Relaxed structures from a DFT study of these cases:
- an N vacancy with added F near the interface of pseudomorphic Al0.25Ga0.75N on GaN(0001)
- an N vacancy near the interface of pseudomorphic Al0.25Ga0.75N on GaN(0001)

They can include metastable forms and reference structures, such as a clean host or a free molecule. Learned potentials proposed many of the starting structures, and made any amorphous part.

A periodic cell (Al20FGa140N160, charge +3, net moment 2 μB), relaxed in r2SCAN:
321
Lattice="12.7344 0 0 0 11.0283 0 0 0 25.7721" pbc="T T T"
N 12.732 7.82 0.32
N 3.217 1.827 0.658
N 6.365 1.831 0.713
N 9.513 1.827 0.658
N 12.732 1.836 0.715
N 1.623 4.507 0.712
N 11.106 4.507 0.712
N 4.784 4.597 0.719
N 7.946 4.596 0.719
N 3.186 7.345 0.722
N 9.544 7.345 0.722
N 6.365 7.357 0.664
N 4.772 10.09 0.713
N 7.958 10.09 0.713
N 1.644 10.179 0.688
N 11.086 10.179 0.688
N 12.732 6.88 1.172
Ga 4.785 0.899 1.331
Ga 7.945 0.899 1.331
Ga 1.629 0.98 1.331
Ga 11.101 0.98 1.331
Ga 3.238 3.618 1.338
Ga 9.492 3.618 1.338
Ga 6.365 3.663 1.347
Ga 4.815 6.432 1.336
Ga 7.915 6.432 1.336
Ga 3.187 9.191 1.348
Ga 6.365 9.181 1.334
Ga 9.543 9.191 1.348
Ga 12.732 9.53 1.323
Ga 12.732 3.655 1.354
Ga 1.851 6.223 1.449
Ga 10.879 6.223 1.449
N 1.593 0.91 3.296
N 4.775 0.904 3.294
N 7.954 0.904 3.294
N 11.136 0.91 3.296
N 3.189 3.654 3.304
N 6.365 3.664 3.306
N 9.541 3.654 3.304
N 12.732 3.667 3.317
N 4.778 6.423 3.301
N 7.951 6.423 3.301
N 3.18 9.175 3.308
N 6.365 9.175 3.297
N 9.549 9.175 3.308
N 12.732 9.194 3.254
N 1.647 6.384 3.384
N 11.082 6.384 3.383
Ga 12.732 7.313 3.497
Ga 3.197 1.816 3.941
Ga 6.365 1.825 3.936
Ga 9.533 1.816 3.941
Ga 12.732 1.817 3.939
Ga 4.781 4.582 3.942
Ga 7.949 4.582 3.942
Ga 6.365 7.346 3.941
Ga 1.612 10.107 3.932
Ga 4.784 10.103 3.937
Ga 7.946 10.103 3.937
Ga 11.118 10.107 3.932
Ga 1.601 4.528 3.977
Ga 11.129 4.528 3.977
Ga 3.225 7.359 3.97
Ga 9.505 7.359 3.97
N 3.188 1.819 5.892
N 6.365 1.826 5.89
N 9.542 1.819 5.892
N 12.732 1.822 5.896
N 1.585 4.564 5.918
N 4.771 4.588 5.897
N 7.959 4.588 5.897
N 11.145 4.564 5.918
N 6.365 7.349 5.893
F 12.732 7.34 5.936
N 3.19 7.353 5.913
N 9.541 7.353 5.913
N 1.594 10.09 5.884
N 4.771 10.096 5.892
N 7.959 10.095 5.892
N 11.136 10.09 5.884
Ga 1.604 0.932 6.548
Ga 4.785 0.903 6.545
Ga 7.945 0.903 6.545
Ga 11.126 0.932 6.548
Ga 6.365 3.658 6.544
Ga 6.365 9.186 6.547
Ga 3.214 3.635 6.558
Ga 9.516 3.635 6.558
Ga 12.732 3.642 6.581
Ga 1.791 6.304 6.624
Ga 10.939 6.304 6.624
Ga 4.808 6.416 6.557
Ga 7.922 6.416 6.557
Ga 3.198 9.192 6.567
Ga 9.532 9.192 6.567
Ga 12.732 9.403 6.622
N 1.589 0.906 8.487
N 4.774 0.91 8.488
N 7.956 0.91 8.487
N 11.141 0.906 8.487
N 3.182 3.667 8.494
N 6.365 3.669 8.489
N 9.548 3.667 8.494
N 12.732 3.662 8.51
N 1.59 6.423 8.496
N 4.772 6.425 8.494
N 7.957 6.425 8.494
N 11.14 6.423 8.496
N 3.181 9.184 8.501
N 6.365 9.182 8.489
N 9.549 9.184 8.501
N 12.732 9.181 8.493
Ga 3.188 1.825 9.146
Ga 6.365 1.83 9.142
Ga 9.542 1.825 9.146
Ga 4.777 4.585 9.149
Ga 7.953 4.585 9.149
Ga 6.365 7.349 9.149
Ga 12.732 7.342 9.143
Ga 4.783 10.108 9.148
Ga 7.947 10.108 9.148
Ga 12.732 1.817 9.154
Ga 1.593 4.565 9.167
Ga 11.137 4.565 9.167
Ga 3.199 7.354 9.164
Ga 9.531 7.354 9.164
Ga 1.607 10.109 9.165
Ga 11.123 10.109 9.165
N 3.18 1.833 11.081
N 6.365 1.831 11.084
N 9.55 1.832 11.081
N 12.732 1.828 11.09
N 1.592 4.592 11.094
N 4.771 4.592 11.087
N 7.959 4.592 11.087
N 11.138 4.592 11.094
N 3.181 7.345 11.092
N 6.365 7.348 11.083
N 9.55 7.345 11.092
N 12.732 7.347 11.07
N 1.587 10.105 11.093
N 4.776 10.106 11.087
N 7.955 10.106 11.087
N 11.144 10.105 11.093
Ga 1.593 0.918 11.744
Ga 4.774 0.916 11.737
Ga 7.956 0.916 11.737
Ga 11.137 0.918 11.744
Ga 3.186 3.668 11.741
Ga 6.365 3.67 11.726
Ga 9.544 3.668 11.741
Ga 12.732 3.669 11.734
Ga 1.588 6.43 11.743
Ga 4.778 6.427 11.741
Ga 7.952 6.427 11.741
Ga 11.142 6.43 11.743
Ga 3.185 9.188 11.733
Ga 6.365 9.185 11.739
Ga 9.544 9.188 11.733
Ga 12.732 9.183 11.743
N 1.621 0.936 13.687
N 4.743 0.937 13.684
N 7.987 0.937 13.684
N 11.109 0.936 13.687
N 3.181 3.64 13.686
N 9.549 3.64 13.686
N 6.365 3.676 13.661
N 12.732 3.676 13.665
N 1.557 6.452 13.686
N 4.804 6.451 13.686
N 7.926 6.45 13.686
N 11.173 6.452 13.686
N 3.181 9.19 13.665
N 6.365 9.154 13.685
N 9.548 9.19 13.665
N 12.732 9.152 13.686
Al 3.183 1.838 14.294
Ga 6.365 1.839 14.307
Al 9.547 1.838 14.294
Ga 12.732 1.838 14.308
Ga 1.59 4.595 14.309
Ga 4.775 4.594 14.308
Ga 7.955 4.594 14.308
Ga 11.14 4.595 14.309
Ga 3.182 7.352 14.309
Al 6.365 7.353 14.294
Ga 9.548 7.352 14.309
Al 12.732 7.352 14.299
Ga 1.59 10.109 14.31
Ga 4.775 10.11 14.307
Ga 7.955 10.111 14.307
Ga 11.14 10.109 14.31
N 3.184 1.843 16.181
N 9.547 1.843 16.181
N 6.365 7.356 16.182
N 12.732 7.356 16.187
N 6.365 1.877 16.256
N 12.732 1.879 16.255
N 1.56 4.582 16.258
N 4.805 4.581 16.256
N 7.925 4.581 16.256
N 11.17 4.582 16.258
N 3.181 7.39 16.258
N 9.549 7.39 16.258
N 1.62 10.095 16.259
N 4.744 10.095 16.255
N 7.986 10.096 16.255
N 11.11 10.095 16.259
Ga 1.597 0.93 16.854
Ga 4.768 0.926 16.858
Ga 7.962 0.926 16.858
Ga 11.133 0.93 16.854
Ga 3.184 3.673 16.858
Al 6.365 3.679 16.856
Ga 9.546 3.673 16.858
Al 12.732 3.681 16.853
Ga 1.584 6.441 16.863
Ga 4.781 6.44 16.858
Ga 7.949 6.439 16.858
Ga 11.146 6.441 16.863
Al 3.184 9.194 16.851
Ga 6.365 9.187 16.859
Al 9.545 9.194 16.851
Ga 12.732 9.187 16.861
N 6.365 3.683 18.747
N 12.732 3.684 18.744
N 3.187 9.197 18.739
N 9.543 9.197 18.739
N 4.742 0.944 18.814
N 7.988 0.944 18.814
N 1.625 0.953 18.808
N 11.105 0.953 18.808
N 3.184 3.647 18.814
N 9.546 3.647 18.814
N 1.556 6.46 18.823
N 4.808 6.458 18.814
N 7.922 6.458 18.814
N 11.174 6.46 18.823
N 6.365 9.158 18.815
N 12.732 9.162 18.822
Al 3.186 1.848 19.407
Al 9.544 1.848 19.407
Ga 6.365 1.852 19.411
Ga 12.732 1.853 19.404
Ga 1.586 4.594 19.404
Ga 4.781 4.6 19.411
Ga 7.949 4.599 19.411
Ga 11.144 4.595 19.404
Ga 3.188 7.368 19.403
Al 6.365 7.359 19.412
Ga 9.542 7.368 19.403
Al 12.732 7.361 19.415
Ga 1.607 10.122 19.39
Ga 4.771 10.114 19.409
Ga 7.959 10.114 19.409
Ga 11.123 10.122 19.39
N 3.189 1.851 21.3
N 9.541 1.851 21.3
N 6.365 7.361 21.307
N 12.732 7.369 21.326
N 1.643 10.117 21.349
N 11.087 10.117 21.349
N 6.365 1.885 21.374
N 12.732 1.889 21.369
N 1.559 4.578 21.37
N 4.809 4.587 21.375
N 7.921 4.587 21.375
N 11.171 4.579 21.37
N 3.19 7.402 21.369
N 9.541 7.402 21.369
N 4.744 10.098 21.373
N 7.986 10.099 21.373
Ga 1.607 6.434 21.928
Ga 11.123 6.434 21.928
Ga 12.732 9.252 21.881
Ga 1.602 0.946 21.952
Ga 4.771 0.929 21.962
Ga 7.959 0.929 21.962
Ga 11.128 0.946 21.952
Ga 3.19 3.677 21.961
Al 6.365 3.683 21.969
Ga 9.54 3.677 21.961
Al 12.732 3.685 21.964
Ga 4.784 6.444 21.966
Ga 7.946 6.444 21.966
Al 3.187 9.202 21.959
Ga 6.365 9.192 21.964
Al 9.543 9.202 21.959
N 12.732 9.253 23.828
N 4.742 0.941 23.929
N 7.988 0.941 23.929
N 1.631 0.971 23.92
N 11.1 0.971 23.92
N 3.187 3.649 23.93
N 9.543 3.649 23.93
N 6.365 3.681 23.872
N 12.732 3.691 23.872
N 1.559 6.46 23.915
N 4.805 6.462 23.937
N 7.925 6.462 23.937
N 11.17 6.46 23.916
N 3.18 9.195 23.867
N 6.365 9.155 23.931
N 9.55 9.195 23.867
Al 12.732 7.436 24.212
Al 3.195 1.85 24.52
Ga 6.365 1.844 24.52
Al 9.536 1.85 24.52
Ga 12.732 1.853 24.512
Ga 1.59 4.595 24.506
Ga 4.781 4.6 24.52
Ga 7.949 4.6 24.52
Ga 11.139 4.595 24.506
Ga 3.18 7.363 24.512
Al 6.365 7.361 24.526
Ga 9.55 7.363 24.512
Ga 1.606 10.144 24.478
Ga 4.774 10.112 24.518
Ga 7.956 10.112 24.518
Ga 11.124 10.144 24.478

A periodic cell (Al20FGa140N160, charge +3, net moment 2 μB), relaxed in r2SCAN:
321
Lattice="12.7344 0 0 0 11.0283 0 0 0 25.7721" pbc="T T T"
N 11.146 4.503 0.62
N 0.007 1.816 0.698
N 3.192 1.84 0.658
N 6.368 1.842 0.703
N 9.545 1.814 0.652
N 1.59 4.586 0.709
N 4.782 4.592 0.706
N 7.963 4.595 0.709
N 6.378 7.347 0.667
N 0.015 7.358 0.666
N 3.192 7.352 0.711
N 9.547 7.356 0.691
N 1.61 10.107 0.699
N 4.779 10.107 0.708
N 7.96 10.098 0.704
N 11.136 10.105 0.707
Ga 11.14 6.364 0.987
Ga 1.614 0.923 1.303
Ga 4.777 0.922 1.316
Ga 7.952 0.912 1.306
Ga 11.135 0.922 1.31
Ga 0.009 3.645 1.301
Ga 9.537 3.639 1.289
Ga 3.195 3.667 1.314
Ga 6.369 3.674 1.33
Ga 1.61 6.42 1.278
Ga 4.793 6.428 1.308
Ga 7.96 6.431 1.318
Ga 0.007 9.22 1.268
Ga 3.197 9.19 1.324
Ga 6.367 9.181 1.317
Ga 9.546 9.193 1.321
N 11.138 5.963 2.956
N 1.632 0.945 3.274
N 4.777 0.929 3.284
N 7.926 0.925 3.274
N 11.139 0.929 3.287
N 0.039 3.613 3.281
N 9.5 3.603 3.27
N 3.187 3.696 3.286
N 6.369 3.694 3.295
N 1.62 6.432 3.3
N 4.79 6.431 3.279
N 7.974 6.446 3.301
N 3.195 9.19 3.297
N 6.362 9.186 3.289
N 0.044 9.321 3.279
N 9.521 9.263 3.296
N 11.198 6.927 3.784
Ga 0.259 7.571 3.799
Ga 0.03 1.784 3.921
Ga 9.511 1.782 3.92
Ga 3.209 1.864 3.917
Ga 6.356 1.858 3.921
Ga 11.129 4.271 3.948
Ga 1.594 4.574 3.92
Ga 4.781 4.601 3.923
Ga 7.957 4.596 3.931
Ga 3.244 7.363 3.917
Ga 6.349 7.358 3.923
Ga 4.786 10.126 3.923
Ga 11.127 10.142 3.922
Ga 1.667 10.183 3.919
Ga 7.907 10.155 3.929
Ga 9.33 7.542 4.056
N 0 1.84 5.883
N 3.192 1.848 5.876
N 6.362 1.849 5.88
N 9.536 1.83 5.878
N 1.58 4.597 5.879
N 4.771 4.61 5.884
N 7.955 4.607 5.889
N 11.135 4.575 5.859
F 0.106 7.43 5.926
N 3.189 7.37 5.877
N 6.354 7.369 5.88
N 1.609 10.13 5.88
N 4.772 10.118 5.882
N 7.951 10.121 5.888
N 11.132 10.108 5.884
N 9.477 7.396 5.963
Ga 4.782 0.924 6.534
Ga 7.935 0.925 6.543
Ga 1.616 0.965 6.544
Ga 11.125 0.956 6.54
Ga 9.501 3.642 6.548
Ga 3.211 3.66 6.536
Ga 6.357 3.676 6.535
Ga 4.8 6.437 6.542
Ga 6.359 9.206 6.542
Ga 0.006 3.667 6.557
Ga 1.821 6.313 6.628
Ga 10.886 6.304 6.585
Ga 7.881 6.424 6.579
Ga 3.201 9.209 6.552
Ga 9.524 9.243 6.595
Ga 0.009 9.473 6.634
N 1.59 0.925 8.482
N 4.772 0.926 8.478
N 7.953 0.928 8.484
N 11.14 0.924 8.479
N 3.177 3.685 8.477
N 6.361 3.684 8.481
N 9.547 3.682 8.48
N 12.73 3.681 8.487
N 1.592 6.437 8.49
N 4.767 6.441 8.482
N 7.946 6.435 8.505
N 11.135 6.436 8.453
N 3.181 9.197 8.489
N 6.364 9.196 8.484
N 9.546 9.208 8.516
N 12.732 9.205 8.494
Ga 3.188 1.845 9.139
Ga 6.36 1.846 9.139
Ga 9.541 1.84 9.143
Ga 12.732 1.836 9.145
Ga 4.773 4.601 9.14
Ga 12.728 7.358 9.123
Ga 4.78 10.123 9.142
Ga 1.591 4.579 9.16
Ga 7.948 4.594 9.15
Ga 11.137 4.581 9.152
Ga 3.199 7.371 9.162
Ga 6.356 7.365 9.152
Ga 9.527 7.369 9.155
Ga 1.613 10.127 9.163
Ga 7.939 10.126 9.154
Ga 11.124 10.131 9.172
N 3.18 1.844 11.074
N 6.364 1.84 11.079
N 9.55 1.842 11.076
N 12.731 1.84 11.08
N 1.59 4.601 11.085
N 4.769 4.602 11.079
N 7.959 4.598 11.084
N 11.137 4.603 11.078
N 3.179 7.355 11.088
N 6.362 7.358 11.083
N 9.55 7.353 11.081
N 12.729 7.356 11.051
N 1.588 10.116 11.088
N 4.774 10.116 11.08
N 7.952 10.116 11.088
N 11.144 10.117 11.094
Ga 1.592 0.928 11.739
Ga 4.772 0.925 11.735
Ga 7.955 0.927 11.738
Ga 11.138 0.929 11.743
Ga 3.185 3.677 11.738
Ga 6.362 3.678 11.725
Ga 9.545 3.677 11.738
Ga 12.731 3.678 11.729
Ga 1.585 6.439 11.735
Ga 4.775 6.435 11.741
Ga 7.952 6.436 11.738
Ga 11.141 6.439 11.736
Ga 3.185 9.197 11.732
Ga 6.362 9.194 11.741
Ga 9.544 9.196 11.73
Ga 12.733 9.191 11.738
N 1.62 0.939 13.681
N 4.742 0.939 13.679
N 7.988 0.94 13.681
N 11.11 0.939 13.684
N 3.181 3.643 13.68
N 9.55 3.643 13.681
N 6.364 3.679 13.657
N 12.731 3.678 13.658
N 1.556 6.454 13.677
N 4.803 6.453 13.683
N 7.926 6.453 13.681
N 11.173 6.454 13.677
N 3.182 9.193 13.661
N 6.364 9.157 13.684
N 9.548 9.191 13.66
N 12.733 9.153 13.678
Al 3.182 1.84 14.293
Ga 6.364 1.841 14.306
Al 9.548 1.84 14.294
Ga 12.733 1.841 14.309
Ga 1.589 4.597 14.307
Ga 4.774 4.596 14.307
Ga 7.956 4.596 14.307
Ga 11.141 4.597 14.308
Ga 3.181 7.354 14.307
Al 6.365 7.354 14.294
Ga 9.549 7.354 14.308
Al 12.732 7.353 14.296
Ga 1.59 10.111 14.307
Ga 4.773 10.113 14.309
Ga 7.957 10.112 14.307
Ga 11.14 10.11 14.307
N 3.183 1.838 16.178
N 9.55 1.838 16.179
N 6.366 7.351 16.179
N 12.733 7.351 16.18
N 0 1.874 16.254
N 6.366 1.873 16.252
N 1.56 4.578 16.253
N 4.805 4.577 16.253
N 7.927 4.577 16.253
N 11.173 4.578 16.254
N 3.182 7.387 16.253
N 9.551 7.386 16.254
N 1.621 10.09 16.253
N 4.743 10.091 16.254
N 7.989 10.091 16.254
N 11.111 10.089 16.253
Ga 1.598 0.922 16.858
Ga 4.768 0.922 16.859
Ga 7.963 0.922 16.857
Ga 11.135 0.921 16.856
Al -0.001 3.676 16.855
Ga 3.183 3.668 16.857
Al 6.365 3.675 16.853
Ga 9.55 3.668 16.859
Ga 1.585 6.437 16.86
Ga 4.781 6.436 16.858
Ga 7.952 6.436 16.858
Ga 11.148 6.436 16.861
Ga -0.001 9.182 16.861
Al 3.183 9.189 16.855
Ga 6.366 9.182 16.858
Al 9.55 9.189 16.855
N 0 3.674 18.745
N 6.365 3.673 18.741
N 3.184 9.187 18.744
N 9.55 9.186 18.745
N 1.626 0.934 18.811
N 4.743 0.935 18.812
N 7.99 0.935 18.81
N 11.11 0.933 18.809
N 3.184 3.635 18.811
N 9.551 3.635 18.813
N 4.808 6.449 18.812
N 11.176 6.449 18.817
N 1.559 6.45 18.814
N 7.926 6.45 18.813
N 0.001 9.148 18.815
N 6.366 9.149 18.811
Ga 0.001 1.838 19.404
Al 3.185 1.835 19.408
Ga 6.367 1.842 19.409
Al 9.55 1.832 19.404
Ga 1.589 4.589 19.406
Ga 4.781 4.589 19.409
Ga 7.95 4.589 19.404
Ga 11.148 4.588 19.41
Al 0.001 7.349 19.413
Al 6.366 7.35 19.408
Ga 3.185 7.356 19.41
Ga 9.551 7.355 19.411
Ga 1.599 10.103 19.409
Ga 4.77 10.104 19.409
Ga 7.962 10.103 19.407
Ga 11.137 10.103 19.407
N 3.186 1.834 21.3
N 9.55 1.827 21.294
N 0.002 7.347 21.311
N 6.367 7.348 21.3
N 0.002 1.865 21.363
N 6.367 1.872 21.37
N 1.565 4.572 21.367
N 4.809 4.573 21.371
N 7.922 4.572 21.364
N 11.176 4.569 21.378
N 3.187 7.385 21.372
N 9.553 7.383 21.378
N 1.628 10.085 21.372
N 4.744 10.086 21.371
N 7.99 10.085 21.368
N 11.111 10.085 21.37
Al 0.01 3.663 21.946
Ga 9.54 3.656 21.942
Ga 1.603 0.918 21.956
Ga 4.771 0.918 21.96
Ga 7.962 0.915 21.957
Ga 11.137 0.918 21.954
Ga 3.188 3.664 21.959
Al 6.366 3.671 21.962
Ga 1.593 6.429 21.956
Ga 4.784 6.431 21.961
Ga 7.948 6.429 21.953
Ga 11.15 6.431 21.96
Ga 0.002 9.184 21.956
Al 3.188 9.185 21.962
Ga 6.367 9.178 21.96
Al 9.55 9.19 21.956
N 0.021 3.653 23.842
N 1.635 0.933 23.923
N 4.744 0.933 23.926
N 7.988 0.929 23.923
N 11.109 0.933 23.922
N 3.188 3.632 23.927
N 9.533 3.614 23.904
N 6.368 3.672 23.863
N 1.567 6.445 23.93
N 4.814 6.447 23.93
N 7.919 6.444 23.921
N 6.367 9.142 23.928
N 0.004 9.152 23.93
N 3.191 9.183 23.864
N 9.55 9.192 23.858
N 11.181 6.44 23.954
Ga 11.146 4.532 24.436
Ga 0.007 1.823 24.501
Al 3.191 1.835 24.52
Ga 6.367 1.838 24.51
Al 9.545 1.821 24.513
Ga 1.595 4.581 24.501
Ga 4.782 4.588 24.511
Ga 7.954 4.586 24.507
Al 6.368 7.347 24.525
Al 0.022 7.357 24.494
Ga 3.195 7.353 24.507
Ga 9.529 7.363 24.473
Ga 1.609 10.107 24.501
Ga 4.778 10.105 24.512
Ga 7.955 10.104 24.509
Ga 11.137 10.106 24.502

A periodic cell (Al20FGa140N160, charge +2, net moment 1 μB), relaxed in r2SCAN:
321
Lattice="12.7344 0 0 0 11.0283 0 0 0 25.7721" pbc="T T T"
N 6.365 7.355 0.648
N 3.188 1.847 0.656
N 6.364 1.836 0.701
N 9.543 1.823 0.656
N 12.726 1.841 0.711
N 1.582 4.586 0.707
N 4.771 4.595 0.701
N 7.942 4.585 0.701
N 11.126 4.591 0.733
N 9.546 7.343 0.73
N 0.001 7.357 0.725
N 3.202 7.368 0.689
N 1.615 10.128 0.692
N 4.779 10.112 0.703
N 7.96 10.098 0.704
N 11.131 10.111 0.708
Ga 1.604 0.943 1.308
Ga 4.77 0.923 1.318
Ga 7.951 0.91 1.314
Ga 11.128 0.925 1.325
Ga 9.519 3.647 1.309
Ga 3.185 3.672 1.321
Ga 6.354 3.667 1.331
Ga 12.725 3.673 1.333
Ga 1.635 6.423 1.265
Ga 4.79 6.433 1.305
Ga 7.929 6.421 1.306
Ga 11.132 6.426 1.317
Ga 0.014 9.241 1.264
Ga 3.196 9.2 1.325
Ga 6.366 9.181 1.317
Ga 9.544 9.186 1.332
N 1.72 6.423 3.249
N 0.063 9.331 3.25
N 4.764 0.922 3.282
N 7.929 0.886 3.276
N 11.132 0.908 3.295
N 1.61 0.977 3.273
N 9.463 3.587 3.267
N 3.166 3.695 3.287
N 6.336 3.657 3.29
N 12.712 3.682 3.3
N 4.792 6.419 3.267
N 7.87 6.396 3.265
N 3.194 9.2 3.296
N 6.362 9.176 3.284
N 9.552 9.171 3.299
N 10.887 6.269 3.375
Ga 0.39 7.592 3.733
Ga 6.355 1.827 3.923
Ga 9.506 1.772 3.925
Ga 12.732 1.826 3.923
Ga 3.2 1.87 3.92
Ga 1.574 4.595 3.924
Ga 4.765 4.592 3.921
Ga 7.916 4.566 3.926
Ga 6.333 7.349 3.926
Ga 3.282 7.368 3.922
Ga 4.792 10.124 3.924
Ga 7.939 10.102 3.926
Ga 11.135 10.102 3.925
Ga 1.667 10.212 3.921
Ga 11.044 4.372 3.954
Ga 9.332 7.38 3.954
N 11.671 6.733 4.418
N -0.001 1.828 5.882
N 6.359 1.83 5.88
N 9.52 1.792 5.879
N 3.195 1.855 5.876
N 11.078 4.464 5.886
N 1.565 4.609 5.881
N 4.763 4.602 5.882
N 7.933 4.58 5.882
N 3.224 7.366 5.879
N 6.348 7.356 5.878
N 9.425 7.362 5.886
N 4.78 10.114 5.881
N 7.952 10.098 5.88
N 11.145 10.083 5.881
N 1.632 10.158 5.878
F 0.386 7.585 6.126
Ga 10.962 6.32 6.358
Ga 4.778 0.918 6.532
Ga 7.931 0.895 6.537
Ga 11.12 0.935 6.528
Ga 1.618 0.972 6.541
Ga 3.196 3.666 6.533
Ga 6.345 3.659 6.53
Ga 12.716 3.659 6.545
Ga 4.81 6.428 6.545
Ga 3.207 9.206 6.546
Ga 6.364 9.188 6.533
Ga 9.528 9.187 6.545
Ga 9.479 3.609 6.552
Ga 1.84 6.325 6.639
Ga 7.888 6.405 6.554
Ga 0.037 9.475 6.638
N 11.163 6.442 8.328
N 1.593 0.927 8.483
N 4.771 0.919 8.479
N 7.952 0.913 8.482
N 11.139 0.919 8.473
N 0.001 3.675 8.48
N 3.179 3.68 8.477
N 6.357 3.672 8.48
N 9.535 3.668 8.485
N 1.618 6.426 8.508
N 4.777 6.433 8.487
N 7.951 6.423 8.487
N 0.008 9.221 8.507
N 3.185 9.192 8.488
N 6.366 9.187 8.479
N 9.552 9.193 8.482
Ga 3.189 1.842 9.134
Ga 6.363 1.834 9.132
Ga 9.542 1.832 9.134
Ga 12.729 1.835 9.134
Ga 4.774 4.594 9.136
Ga 7.946 4.587 9.137
Ga 11.136 4.604 9.087
Ga 9.561 7.343 9.087
Ga 6.37 7.355 9.14
Ga 12.729 7.351 9.078
Ga 4.785 10.115 9.134
Ga 7.952 10.107 9.134
Ga 1.591 4.575 9.154
Ga 3.209 7.366 9.164
Ga 1.617 10.129 9.162
Ga 11.124 10.122 9.152
N 11.138 4.607 11.039
N 9.56 7.344 11.04
N 12.731 7.352 11.026
N 3.183 1.841 11.074
N 6.366 1.835 11.077
N 9.551 1.836 11.072
N 12.731 1.836 11.075
N 1.593 4.595 11.084
N 4.771 4.597 11.079
N 7.957 4.594 11.077
N 3.187 7.354 11.092
N 6.368 7.353 11.077
N 1.594 10.115 11.091
N 4.779 10.112 11.078
N 7.957 10.108 11.076
N 11.143 10.112 11.082
Ga 1.592 0.928 11.733
Ga 4.774 0.921 11.729
Ga 7.96 0.919 11.726
Ga 11.139 0.922 11.731
Ga 3.185 3.675 11.733
Ga 6.365 3.674 11.717
Ga 9.552 3.678 11.713
Ga 12.724 3.68 11.707
Ga 1.585 6.438 11.718
Ga 4.782 6.431 11.735
Ga 7.964 6.434 11.714
Ga 11.146 6.435 11.71
Ga 0 9.184 11.717
Ga 3.19 9.196 11.728
Ga 6.368 9.19 11.729
Ga 9.549 9.182 11.706
N 12.729 3.678 13.645
N 9.55 9.186 13.644
N 1.621 0.94 13.68
N 4.743 0.938 13.678
N 7.99 0.937 13.675
N 11.111 0.936 13.677
N 3.182 3.641 13.68
N 9.553 3.642 13.665
N 6.366 3.676 13.654
N 1.557 6.454 13.668
N 4.807 6.451 13.681
N 7.931 6.453 13.667
N 11.175 6.452 13.661
N 0 9.151 13.667
N 3.184 9.192 13.661
N 6.367 9.155 13.678
Al 3.183 1.839 14.289
Ga 6.367 1.838 14.299
Al 9.55 1.84 14.282
Ga 12.732 1.841 14.299
Ga 1.587 4.597 14.294
Ga 4.776 4.595 14.302
Ga 7.96 4.596 14.292
Ga 11.141 4.598 14.295
Ga 3.182 7.352 14.299
Al 6.37 7.352 14.284
Ga 9.553 7.351 14.295
Al 12.733 7.352 14.283
Ga 1.589 10.11 14.299
Ga 4.776 10.111 14.303
Ga 7.961 10.108 14.296
Ga 11.141 10.106 14.294
N 3.182 1.838 16.176
N 9.551 1.84 16.172
N 6.367 1.874 16.249
N 12.733 1.876 16.249
N 1.558 4.579 16.246
N 7.929 4.578 16.244
N 11.172 4.58 16.245
N 3.181 7.387 16.249
N 6.369 7.352 16.173
N 9.552 7.387 16.245
N 12.733 7.352 16.172
N 1.62 10.091 16.249
N 7.992 10.091 16.247
N 11.111 10.091 16.245
N 4.805 4.577 16.251
N 4.744 10.091 16.252
Al 6.368 3.676 16.848
Al 12.732 3.678 16.85
Al 3.182 9.19 16.85
Al 9.551 9.189 16.849
Ga 1.596 0.923 16.854
Ga 4.769 0.924 16.854
Ga 7.966 0.923 16.852
Ga 11.135 0.922 16.852
Ga 3.181 3.67 16.854
Ga 9.55 3.67 16.853
Ga 1.583 6.437 16.855
Ga 4.781 6.438 16.853
Ga 7.954 6.436 16.853
Ga 11.148 6.437 16.855
Ga 6.368 9.183 16.853
Ga 12.732 9.182 16.855
N 6.367 3.677 18.738
N 12.732 3.678 18.741
N 3.181 9.19 18.741
N 9.551 9.189 18.74
N 1.622 0.938 18.81
N 4.741 0.939 18.808
N 7.992 0.938 18.808
N 11.108 0.937 18.809
N 3.18 3.64 18.809
N 9.551 3.639 18.809
N 1.556 6.453 18.811
N 4.807 6.454 18.809
N 7.927 6.452 18.809
N 11.175 6.452 18.811
N 6.367 9.152 18.808
N 12.732 9.151 18.811
Al 3.182 1.839 19.407
Ga 6.367 1.845 19.406
Al 9.55 1.838 19.408
Ga 12.732 1.846 19.408
Ga 1.583 4.593 19.412
Ga 4.78 4.592 19.405
Ga 7.953 4.592 19.409
Ga 11.146 4.593 19.412
Ga 3.182 7.358 19.409
Al 6.368 7.352 19.407
Ga 9.551 7.358 19.412
Al 12.733 7.352 19.413
Ga 1.595 10.106 19.41
Ga 4.77 10.107 19.405
Ga 7.965 10.106 19.407
Ga 11.136 10.105 19.412
N 3.182 1.839 21.297
N 9.55 1.838 21.3
N 6.368 7.352 21.298
N 12.732 7.352 21.309
N 6.367 1.875 21.366
N 12.731 1.879 21.37
N 1.555 4.578 21.376
N 4.807 4.575 21.365
N 7.925 4.576 21.37
N 11.172 4.579 21.376
N 3.18 7.389 21.372
N 9.552 7.388 21.375
N 1.621 10.091 21.373
N 4.743 10.091 21.364
N 7.993 10.089 21.368
N 11.11 10.088 21.376
Ga 1.596 0.927 21.96
Ga 4.768 0.923 21.959
Ga 7.963 0.921 21.961
Ga 11.135 0.923 21.962
Ga 3.183 3.67 21.96
Al 6.365 3.675 21.962
Ga 9.548 3.668 21.966
Al 12.73 3.677 21.97
Ga 1.583 6.438 21.971
Ga 4.782 6.435 21.957
Ga 7.952 6.436 21.964
Ga 11.148 6.437 21.974
Ga -0.001 9.182 21.971
Al 3.185 9.192 21.959
Ga 6.366 9.184 21.959
Al 9.549 9.188 21.968
N 1.624 0.947 23.924
N 4.738 0.94 23.922
N 7.99 0.935 23.924
N 11.106 0.938 23.926
N 3.18 3.639 23.923
N 9.548 3.634 23.932
N 6.362 3.674 23.859
N 12.726 3.677 23.871
N 1.553 6.456 23.945
N 4.811 6.451 23.919
N 7.925 6.451 23.93
N 11.178 6.453 23.949
N 0.001 9.149 23.947
N 3.188 9.195 23.855
N 6.366 9.151 23.921
N 9.549 9.184 23.869
Al 3.185 1.842 24.522
Ga 6.364 1.841 24.513
Al 9.546 1.832 24.524
Ga 12.73 1.841 24.517
Ga 1.586 4.587 24.51
Ga 4.777 4.592 24.511
Ga 7.947 4.589 24.512
Ga 11.137 4.589 24.525
Ga 3.194 7.363 24.499
Al 6.366 7.354 24.517
Ga 9.545 7.353 24.524
Al 12.732 7.352 24.544
Ga 1.607 10.117 24.501
Ga 4.776 10.111 24.512
Ga 7.958 10.105 24.514
Ga 11.131 10.111 24.511
